Crystal record: Li2PbNBi (P4mm)

Li2PbNBi was built from Cu2PbPAs (P4mm; itself a randomly generated crystal) by replacing Cu by Li, then replacing As by Bi, then replacing P by N.

How was it computed?
PBEsol: plane-wave DFT (Quantum ESPRESSO), gave the structure
PET-OMAD-S: machine-learned potential, relaxed for itself

Computing times, on virtual CPUs of a shared server
Method | k-points | One run
PBEsol (Quantum ESPRESSO) | 10×10×4 | 2.3 min on 2 CPUs
MS2 (VASP) | 10×10×4 | not given
PET-OMAD-S | n/a | under 1 s on 1 CPU
One run is the wall time to compute the 5-atom cell from scratch, at fixed geometry with those k-points, plus any analysis of its bands, orbitals and charges, which differs between methods.

A machine-learned potential finds that this structure, once disturbed, distorts and gains at least 105 meV per atom. The density of states is a broadened average over interpolated bands, and can be 20% or more from the value at the Fermi level itself.

Where are the atoms?
The crystal is tetragonal (P4mm). Its primitive cell in POSCAR format:
Li2PbNBi
1.0
3.3359 0 0
0 3.3359 0
0 0 8.5231
N Li Bi Pb
1 2 1 1
Direct
0 0 0.7696
0.5 0 0.6365
0 0.5 0.6365
0.5 0.5 0.3466
0.5 0.5 0.911

What does the calculation predict?
Property | Method and value
Formation energy (eV/atom) | PBEsol gives −0.040, PET-OMAD-S gives −0.034
Volume per atom (Å³) | PBEsol gives 18.97, PET-OMAD-S gives 18.96
Density of states at E_F (states/eV per atom) | PBEsol gives 0.11

It has no band gap in PBEsol, and the states at the Fermi level are mainly Bi p.

What is known of its stability?
At 0 K, PET-OMAD-S finds it unstable, with imaginary vibration at the zone centre (down to 82i cm⁻¹).